Relaxed structures: Mn3N

Biaxial strain was applied to Mn3N in the (10-10) plane. Positive strain is tensile. The atoms and the rest of the lattice relaxed, so that the only stress is the imposed one.

Mn3N (P6322), spin-polarized, relaxed in r2SCAN (VASP):
{"group": "P6_322", "cell": {"a": 4.857, "c": 4.52}, "sites": [["Mn", "6g", 0, 0.3387, 0], ["N", "2c", "1/3", "2/3", 0.25]]}

Mn3N (P6322), -1.6% biaxial strain in the (10-10) plane, spin-polarized, relaxed in r2SCAN (VASP):
{"group": "C222_1", "cell": {"a": 4.779, "b": 8.506, "c": 4.448}, "sites": [["Mn", "4a", 0.167, 0.5, 0], ["Mn", "8c", 0.1692, 0.1698, 0.9967], ["N", "4b", 0, 0.3352, 0.75]]}

Mn3N (P6322), -1.6% biaxial strain in the (10-10) plane, spin-polarized, relaxed in PBEsol (VASP):
{"group": "C222_1", "cell": {"a": 4.442, "b": 7.952, "c": 4.196}, "sites": [["Mn", "4a", 0.1824, 0.5, 0], ["Mn", "8c", 0.1572, 0.16, 0.9989], ["N", "4b", 0, 0.3337, 0.75]]}

Mn3N (P6322), -0.8% biaxial strain in the (10-10) plane, spin-polarized, relaxed in r2SCAN (VASP):
{"group": "C222_1", "cell": {"a": 4.818, "b": 8.458, "c": 4.484}, "sites": [["Mn", "4a", 0.1643, 0.5, 0], ["Mn", "8c", 0.1694, 0.1696, 0.9981], ["N", "4b", 0, 0.3343, 0.75]]}

Mn3N (P6322), -0.8% biaxial strain in the (10-10) plane, spin-polarized, relaxed in PBEsol (VASP):
{"group": "C222_1", "cell": {"a": 4.478, "b": 7.884, "c": 4.23}, "sites": [["Mn", "4a", 0.182, 0.5, 0], ["Mn", "8c", 0.1584, 0.1599, 0.9994], ["N", "4b", 0, 0.3336, 0.75]]}

Mn3N (P6322), +0.8% biaxial strain in the (10-10) plane, spin-polarized, relaxed in r2SCAN (VASP):
{"group": "C222_1", "cell": {"a": 4.896, "b": 8.373, "c": 4.557}, "sites": [["Mn", "4a", 0.158, 0.5, 0], ["Mn", "8c", 0.1693, 0.1692, 0.0014], ["N", "4b", 0, 0.3325, 0.75]]}

Mn3N (P6322), +0.8% biaxial strain in the (10-10) plane, spin-polarized, relaxed in PBEsol (VASP):
{"group": "C222_1", "cell": {"a": 4.551, "b": 7.764, "c": 4.298}, "sites": [["Mn", "4a", 0.1787, 0.5, 0], ["Mn", "8c", 0.1607, 0.1591, 0.0008], ["N", "4b", 0, 0.3331, 0.75]]}

Mn3N (P6322), +1.6% biaxial strain in the (10-10) plane, spin-polarized, relaxed in r2SCAN (VASP):
{"group": "C222_1", "cell": {"a": 4.935, "b": 8.343, "c": 4.593}, "sites": [["Mn", "4a", 0.1555, 0.5, 0], ["Mn", "8c", 0.1697, 0.1692, 0.0029], ["N", "4b", 0, 0.3317, 0.75]]}

Mn3N (P6322), +1.6% biaxial strain in the (10-10) plane, spin-polarized, relaxed in PBEsol (VASP) (doubtful):
{"group": "C222_1", "cell": {"a": 4.587, "b": 7.757, "c": 4.332}, "sites": [["Mn", "4a", 0.1751, 0.5, 0], ["Mn", "8c", 0.1629, 0.1597, 0.002], ["N", "4b", 0, 0.333, 0.75]]}
